Relaxed structures from a DFT study of an N vacancy near the interface of Si3N4 on the polar faces of Al0.25Ga0.75N

They can include metastable forms and reference structures, such as a clean host or a free molecule. Learned potentials proposed many of the starting structures, and made any amorphous part.

A periodic cell (Al20Ga55H21N145Si50, charge -1), relaxed in HSE06:
291
Lattice="11.4786 0 0 -0.4415 11.4701 0 -0.3003 -0.2072 23.7841" pbc="T T T"
H 7.445 10.312 0.094
N 0.014 6.599 0.545
Al 0.2 1.462 0.609
N 9.141 4.384 0.68
N 3.789 2.698 0.819
N 0.701 3.45 0.753
N 6.051 5.011 0.784
N 4.267 11.067 0.774
N 6.951 1.968 0.866
N 8.263 7.353 0.942
N 5.186 8.015 0.943
N 2.062 8.882 0.896
N 10.485 9.675 0.935
N 3.044 5.754 1.02
N 1.575 0.39 1.063
N 7.443 10.392 1.099
Ga 3.307 0.893 1.444
Ga 8.683 2.47 1.42
Ga 5.64 3.172 1.423
Ga 10.921 4.772 1.39
Ga 1.741 7.017 1.403
Ga 10.107 7.817 1.365
Ga 6.509 0.254 1.458
N 10.117 1.214 1.538
Ga 2.485 4.024 1.452
Ga 7.81 5.543 1.458
Al 4.712 6.232 1.482
Ga 3.85 9.321 1.508
Al 0.767 10.162 1.502
Ga 6.935 8.602 1.578
Al 9.188 10.916 1.615
N 10.94 4.738 3.318
N 10.075 7.763 3.331
N 6.474 0.174 3.417
N 3.432 0.932 3.396
N 8.669 2.554 3.422
N 5.594 3.3 3.386
N 2.487 3.986 3.409
N 7.78 5.532 3.387
N 4.771 6.29 3.401
N 1.685 7.084 3.401
N 3.847 9.296 3.439
N 0.803 10.068 3.398
N 6.886 8.57 3.489
N 9.158 10.791 3.475
Ga 10.101 1.237 3.739
Ga 1.597 0.486 3.939
Al 2.98 5.774 3.917
Ga 6.921 1.989 3.999
Ga 3.845 2.729 4.004
Ga 0.743 3.333 3.998
Ga 9.157 4.286 4.011
Al 6.046 5.028 3.994
Ga -0.064 6.516 4.007
Ga 8.286 7.314 4.002
Al 5.158 8.04 4.036
Al 2.094 8.831 4.027
Ga 10.516 9.558 4.028
Ga 7.37 10.384 4.064
Ga 4.285 11.118 4.058
N 1.664 0.429 5.93
N 10.078 1.204 5.859
N 3.858 2.723 5.95
N 6.075 5.016 5.882
N 2.963 5.802 5.855
N 8.301 7.336 5.942
N 5.153 8.098 5.918
N 2.136 8.818 5.926
N 6.934 1.927 5.963
N 0.741 3.506 5.961
N 9.224 4.295 5.955
N -0.06 6.515 5.963
N 10.52 9.597 5.961
N 7.364 10.422 5.999
N 4.324 11.102 6.012
Ga 8.746 2.459 6.489
Ga 2.531 4.018 6.536
Ga 7.839 5.535 6.524
Ga 4.734 6.288 6.524
Al 1.692 7.057 6.498
Ga 6.938 8.608 6.537
Al 3.862 9.337 6.543
Ga 9.186 10.908 6.522
Al 6.499 0.186 6.574
Ga 3.416 0.94 6.585
Ga 0.334 1.697 6.569
Ga 5.628 3.236 6.558
Al 10.958 4.767 6.551
Ga 10.084 7.825 6.566
Ga 0.81 10.116 6.577
N 10.976 4.767 8.446
N 1.708 7.069 8.39
N 3.904 9.307 8.433
N 6.506 0.194 8.473
N 8.738 2.479 8.454
N 5.605 3.268 8.515
N 2.592 3.984 8.501
N 7.801 5.533 8.458
N 4.803 6.294 8.487
N 10.086 7.877 8.505
N 6.925 8.597 8.478
N 0.833 10.167 8.549
N 9.192 10.895 8.497
N 3.402 0.981 8.55
N 0.396 1.675 8.551
Ga 9.178 4.285 9.028
Ga -0.053 6.577 9.04
Ga 8.294 7.333 9.035
Al 5.203 8.067 9.04
Ga 10.065 1.214 9.109
Ga 6.965 1.983 9.091
Al 3.877 2.737 9.119
Ga 0.825 3.489 9.141
Al 6.084 5.015 9.065
Ga 3.003 5.791 9.098
Ga 2.137 8.829 9.117
Ga 7.412 10.389 9.084
Ga 4.285 11.112 9.086
Al 1.697 0.434 9.183
Ga 10.537 9.674 9.187
N 8.336 7.366 10.941
N 5.205 8.073 10.925
N 3.892 2.749 11.017
N 9.186 4.306 10.954
N 6.119 4.989 10.957
N 2.96 5.828 11.044
N -0.02 6.627 10.963
N 4.253 11.032 11.026
N 1.676 0.44 11.108
N 10.057 1.285 11.056
N 7.029 1.971 11.064
N 0.814 3.484 11.143
N 2.175 8.785 11.08
N 7.424 10.399 11.051
N 10.55 9.741 11.212
Ga 10.96 4.851 11.527
Ga 6.46 0.157 11.589
Al 8.776 2.572 11.569
Ga 5.662 3.216 11.626
Ga 7.853 5.607 11.592
Ga 4.776 6.265 11.56
Ga 10.094 7.887 11.602
Ga 6.98 8.587 11.564
Al 3.92 9.251 11.608
Ga 3.466 0.952 11.723
Al 0.34 1.698 11.652
Al 1.667 7.056 11.68
Ga 9.125 11.016 11.749
Ga 2.601 4.047 11.788
Ga 0.939 10.099 11.855
H 0.212 1.524 13.233
H 3.715 1.12 13.298
N 6.115 0.036 13.427
N 8.935 2.958 13.369
N 5.031 6.114 13.45
N 10.802 5.197 13.457
N 8.083 5.771 13.507
N 10 7.809 13.495
N 6.995 8.285 13.453
N 1.403 7.147 13.553
N 4.077 8.682 13.554
N 5.593 3.146 13.729
N 2.972 4.298 13.656
N 9.036 0.007 13.792
N 1.623 9.821 13.781
H 6.567 3.402 13.922
H -0.007 4.537 13.875
Si 9.158 4.567 13.931
H 4.272 9.617 13.942
Si 8.405 7.415 14.009
Si 5.509 7.621 14.042
Si -0.206 6.84 14.113
Si 4.576 4.664 14.205
H 0.493 2.685 14.295
Si 2.406 8.336 14.309
H 9.345 10.989 14.334
Si 5.647 1.37 14.454
Si 8.866 1.732 14.542
Si 6.978 11.203 14.483
N 0.597 3.407 15.016
N 7.296 1.4 15.145
Si 2.211 3.936 15.13
Si 0.965 10.616 15.064
N 1.598 0.821 15.312
N 10.735 10.666 15.439
N 9.22 4.316 15.599
N 10.148 1.856 15.701
N 3.419 2.782 15.699
N 8.48 7.87 15.712
N 4.7 0.507 15.765
N 5.712 7.678 15.751
N 6.615 10.201 15.788
N 4.744 4.877 15.928
N -0.365 6.804 15.861
Si -0.037 0.83 16.029
Si 10.647 3.475 16.018
N 2.835 8.057 16.002
Si 3.07 1.216 16.114
H 9.064 5.114 16.198
N 1.984 5.279 16.262
Si 7.057 8.613 16.294
Si 9.83 7.604 16.739
Si 4.401 7.965 16.745
N 1.317 10.045 16.709
Si 4.595 3.387 16.821
Si 5.301 10.901 16.778
H 6.467 2.082 16.912
Si 3.488 5.436 17.046
Si 0.521 5.779 17.003
Si -0.341 10.227 17.074
N -0.386 4.259 17.447
Si 2.531 9.189 17.43
N 4.26 9.613 17.358
N 5.749 2.407 17.562
N -0.102 0.355 17.733
N 2.621 1.404 17.748
H 6.834 6.101 17.708
N 10.332 8.953 17.747
N 9.425 6.468 17.944
N 4.096 6.742 17.949
N 6.863 0.162 18.022
N 3.575 4.052 18.045
N 7.098 8.809 18.006
H 2.086 0.664 18.174
H 8.728 2.231 18.328
N 0.627 6.787 18.432
Si 7.954 6.047 18.663
Si 7.398 10.409 18.72
N 9.627 2.267 18.794
Si 2.759 2.775 18.757
Si 10.065 3.944 18.871
Si 5.926 1.336 19.01
Si 10.386 0.766 19.09
N 8.375 4.489 19.216
Si 10.594 6.555 19.23
N 2.14 8.878 19.166
N 9.021 10.738 19.261
Si 10.143 9.356 19.45
Si 6.543 8.18 19.579
Si 4.308 6.332 19.673
N 5.044 -0.041 19.811
N 1.413 3.118 19.773
Si 1.623 7.31 19.782
N 3.915 2.293 19.914
N 10.964 5.008 19.907
N 5.441 4.95 20.036
N 2.596 5.921 20.117
N 7.528 6.912 20.111
N 4.935 7.98 20.119
N 6.443 2.533 20.23
N 9.918 7.836 20.152
N 6.71 9.804 20.184
N 2.209 0.354 20.298
Si 7.124 4.112 20.309
Si 1.172 4.714 20.445
N 0.011 9.95 20.398
Si 1.759 10.103 20.398
Si 3.829 0.748 20.644
Si 4.927 3.4 20.612
N 11.072 1.065 20.68
Si 4.841 9.789 20.662
Si 1.2 1.662 20.779
H -0.331 10.811 20.834
Si 8.727 7.423 21.33
N 0.702 7.392 21.396
H 0.154 8.249 21.351
N 3.179 9.926 21.503
Si 7.33 10.153 21.796
N 8.544 0.289 22.049
N 7.324 4.38 22.046
H 7.771 0.936 22.22
Si 10.104 1.248 22.18
N 0.798 4.854 22.154
N 9.55 6.06 22.205
N 8.238 8.779 22.199
N 4.085 0.963 22.324
N 1.678 2.313 22.318
N 10.079 3.097 22.286
N 4.495 3.66 22.256
N 5.577 10.209 22.261
H 5.416 6.156 22.431
Si -0.166 6.246 22.494
Si 8.942 4.414 22.684
Si 0.338 3.359 22.818
Si 5.74 4.765 22.812
Si 4.075 10.852 22.811
Si 3.409 2.424 22.879
H 7.92 7.308 23.717
H 4.925 7.848 23.708
H 1.804 8.681 23.659
H 10.065 9.504 23.703

A periodic cell (Al20Ga55H21N145Si50, charge -2, net moment 1 μB), relaxed in HSE06:
291
Lattice="11.4786 0 0 -0.4415 11.4701 0 -0.3003 -0.2072 23.7841" pbc="T T T"
H 7.489 10.305 0.103
N 0.013 6.611 0.533
Al 0.209 1.45 0.595
N 0.689 3.455 0.749
N 9.132 4.389 0.67
N 3.777 2.687 0.828
N 6.046 5.001 0.791
N 4.267 11.059 0.778
N 6.947 1.965 0.863
N 8.261 7.349 0.946
N 2.077 8.859 0.878
N 10.479 9.676 0.933
N 1.586 0.35 0.98
N 3.043 5.734 1.017
N 5.191 8.003 0.952
N 7.452 10.391 1.106
Ga 8.683 2.462 1.436
Ga 5.631 3.159 1.438
Ga 10.908 4.789 1.388
Ga 1.744 7.004 1.407
Ga 10.103 7.827 1.377
Ga 6.513 0.249 1.463
Ga 3.286 0.875 1.461
N 10.117 1.217 1.489
Ga 2.468 4.011 1.475
Ga 7.807 5.54 1.468
Al 4.705 6.221 1.494
Ga 3.853 9.31 1.513
Al 0.775 10.135 1.486
Ga 6.939 8.603 1.589
Al 9.196 10.93 1.643
N 10.889 4.857 3.295
N 10.056 7.799 3.337
N 6.47 0.172 3.42
N 3.394 0.902 3.406
N 8.679 2.552 3.418
N 5.572 3.286 3.397
N 2.443 3.963 3.426
N 7.76 5.536 3.393
N 4.761 6.28 3.41
N 1.698 7.055 3.403
N 3.859 9.284 3.442
N 0.828 9.96 3.366
N 6.888 8.577 3.497
N 9.172 10.828 3.489
Ga 10.301 1.319 3.719
Ga 1.511 0.402 3.943
Al 2.968 5.742 3.926
Ga 6.938 1.986 3.994
Ga 3.805 2.702 4.007
Ga 0.616 3.365 3.983
Ga 9.157 4.288 3.998
Al 6.035 5.015 3.997
Ga -0.076 6.566 4.005
Ga 8.284 7.317 4.003
Al 5.165 8.034 4.038
Al 2.112 8.792 4.025
Ga 10.522 9.587 4.02
Ga 7.394 10.403 4.061
Ga 4.276 11.116 4.055
N 10.095 1.212 5.897
N 6.077 5.012 5.888
N 2.969 5.797 5.866
N 8.304 7.336 5.948
N 5.16 8.094 5.924
N 2.148 8.807 5.932
N 1.684 0.413 5.968
N 6.943 1.927 5.966
N 3.86 2.715 5.958
N 0.749 3.52 5.986
N 9.229 4.301 5.955
N -0.057 6.526 5.97
N 10.531 9.601 5.965
N 7.375 10.423 6.004
N 4.336 11.097 6.016
Ga 8.762 2.46 6.479
Ga 2.53 4.012 6.535
Ga 7.843 5.533 6.519
Ga 4.738 6.285 6.523
Al 1.697 7.052 6.5
Ga 6.946 8.613 6.532
Al 3.869 9.335 6.542
Ga 9.201 10.92 6.511
Al 6.509 0.186 6.569
Ga 3.424 0.93 6.589
Ga 0.352 1.7 6.565
Ga 5.631 3.229 6.551
Al 10.964 4.772 6.552
Ga 10.089 7.834 6.562
Ga 0.821 10.11 6.583
N 1.712 7.067 8.398
N 3.909 9.307 8.438
N 6.512 0.194 8.475
N 8.741 2.484 8.46
N 5.61 3.268 8.518
N 2.601 3.985 8.511
N 10.977 4.773 8.456
N 7.804 5.535 8.46
N 4.808 6.295 8.493
N 10.088 7.88 8.508
N 6.929 8.599 8.48
N 9.199 10.895 8.503
N 3.415 0.981 8.564
N 0.408 1.677 8.567
N 0.84 10.162 8.565
Ga 9.18 4.287 9.025
Ga -0.051 6.581 9.039
Ga 8.298 7.335 9.03
Al 5.209 8.068 9.038
Ga 10.073 1.217 9.098
Ga 6.971 1.984 9.085
Al 3.883 2.737 9.119
Ga 0.83 3.491 9.134
Al 6.088 5.014 9.06
Ga 3.008 5.789 9.096
Ga 2.143 8.827 9.118
Ga 7.42 10.39 9.077
Ga 4.293 11.112 9.084
Al 1.706 0.434 9.181
Ga 10.541 9.675 9.184
N 8.339 7.368 10.941
N 5.21 8.074 10.927
N 3.896 2.752 11.023
N 9.188 4.309 10.957
N 6.122 4.991 10.957
N 2.963 5.831 11.048
N -0.018 6.632 10.966
N 4.258 11.031 11.029
N 1.684 0.442 11.117
N 10.06 1.288 11.055
N 7.032 1.971 11.066
N 0.817 3.489 11.146
N 2.18 8.785 11.086
N 7.428 10.4 11.051
N 10.554 9.744 11.217
Ga 10.963 4.854 11.522
Ga 6.466 0.157 11.586
Al 0.343 1.702 11.645
Al 8.78 2.574 11.564
Ga 5.667 3.218 11.622
Ga 7.856 5.609 11.587
Ga 4.78 6.266 11.556
Ga 10.096 7.891 11.6
Ga 6.983 8.589 11.561
Al 3.924 9.251 11.605
Ga 3.474 0.954 11.72
Al 1.67 7.058 11.68
Ga 9.13 11.019 11.739
Ga 2.602 4.049 11.784
Ga 0.943 10.101 11.85
H 0.212 1.532 13.229
H 3.745 1.13 13.302
N 6.114 0.031 13.425
N 8.934 2.96 13.367
N 5.031 6.116 13.45
N 10.801 5.199 13.456
N 8.082 5.773 13.506
N 9.999 7.811 13.495
N 6.994 8.287 13.453
N 1.403 7.148 13.556
N 4.077 8.682 13.556
N 5.591 3.149 13.729
N 2.97 4.301 13.656
N 9.032 0.011 13.793
N 1.625 9.822 13.783
H 6.565 3.403 13.925
H -0.008 4.54 13.871
Si 9.157 4.568 13.927
H 4.273 9.618 13.941
Si 8.404 7.416 14.007
Si 5.509 7.622 14.041
Si -0.207 6.841 14.111
Si 4.574 4.666 14.203
H 0.489 2.689 14.29
Si 2.406 8.338 14.308
H 9.342 10.993 14.331
Si 5.635 1.367 14.443
Si 8.86 1.734 14.538
Si 6.975 11.206 14.482
N 0.594 3.408 15.015
N 7.288 1.404 15.139
Si 2.208 3.938 15.129
Si 0.964 10.617 15.063
N 1.596 0.822 15.309
N 10.734 10.667 15.435
N 9.216 4.317 15.596
N 10.144 1.857 15.697
N 3.414 2.783 15.698
N 8.477 7.873 15.712
N 4.694 0.507 15.762
N 5.71 7.681 15.751
N 6.612 10.204 15.788
N 4.739 4.879 15.926
N -0.369 6.806 15.859
Si -0.041 0.832 16.023
Si 10.643 3.475 16.016
N 2.832 8.059 16.003
Si 3.067 1.217 16.112
H 9.063 5.117 16.194
N 1.98 5.281 16.262
Si 7.054 8.616 16.293
Si 9.827 7.607 16.739
Si 4.399 7.967 16.744
N 1.315 10.048 16.709
Si 4.59 3.389 16.818
Si 5.297 10.905 16.777
H 6.461 2.082 16.91
Si 3.484 5.438 17.046
Si 0.516 5.781 17.003
Si -0.344 10.231 17.072
N -0.391 4.261 17.443
Si 2.528 9.19 17.43
N 4.256 9.615 17.355
N 5.744 2.41 17.559
N -0.107 0.359 17.726
N 2.617 1.406 17.746
H 6.833 6.103 17.704
N 10.328 8.958 17.743
N 9.421 6.471 17.943
N 4.094 6.743 17.948
N 6.853 0.167 18.022
N 3.571 4.053 18.041
N 7.093 8.813 18.005
H 2.088 0.665 18.177
H 8.715 2.237 18.331
N 0.622 6.791 18.428
Si 7.95 6.051 18.662
Si 7.39 10.414 18.72
N 9.622 2.272 18.782
Si 2.758 2.776 18.757
Si 10.058 3.949 18.868
Si 5.911 1.341 19.012
Si 10.38 0.772 19.084
N 8.369 4.492 19.214
Si 10.59 6.559 19.231
N 2.136 8.881 19.163
N 9.015 10.743 19.252
Si 10.136 9.361 19.446
Si 6.538 8.184 19.58
Si 4.304 6.333 19.674
N 5.035 -0.041 19.808
N 1.414 3.122 19.771
Si 1.617 7.313 19.78
N 3.922 2.289 19.904
N 10.961 5.01 19.899
N 5.432 4.95 20.033
N 2.592 5.924 20.112
N 7.522 6.915 20.107
N 9.91 7.842 20.147
N 4.929 7.982 20.116
N 6.44 2.536 20.228
N 6.703 9.808 20.181
N 2.204 0.359 20.295
Si 7.118 4.116 20.311
Si 1.166 4.715 20.447
N 0.005 9.956 20.389
Si 1.754 10.107 20.397
Si 3.824 0.747 20.648
Si 4.923 3.4 20.617
N 11.067 1.072 20.668
Si 4.833 9.794 20.663
Si 1.195 1.666 20.78
H -0.337 10.818 20.826
Si 8.722 7.426 21.33
H 0.15 8.253 21.343
N 0.697 7.395 21.384
N 3.172 9.929 21.499
Si 7.321 10.16 21.797
N 8.536 0.296 22.038
N 7.315 4.386 22.044
N 0.79 4.859 22.149
Si 10.102 1.256 22.178
N 9.544 6.064 22.196
N 8.228 8.785 22.19
H 7.769 0.936 22.252
N 4.079 0.963 22.325
N 1.674 2.321 22.313
N 10.071 3.104 22.272
N 4.488 3.656 22.259
N 5.568 10.213 22.256
H 5.404 6.147 22.436
Si -0.172 6.252 22.498
Si 8.934 4.417 22.686
Si 0.328 3.362 22.819
Si 5.732 4.759 22.825
Si 4.068 10.852 22.82
Si 3.399 2.42 22.892
H 1.832 8.65 23.643
H 7.916 7.298 23.721
H 4.931 7.832 23.717
H 10.05 9.513 23.703
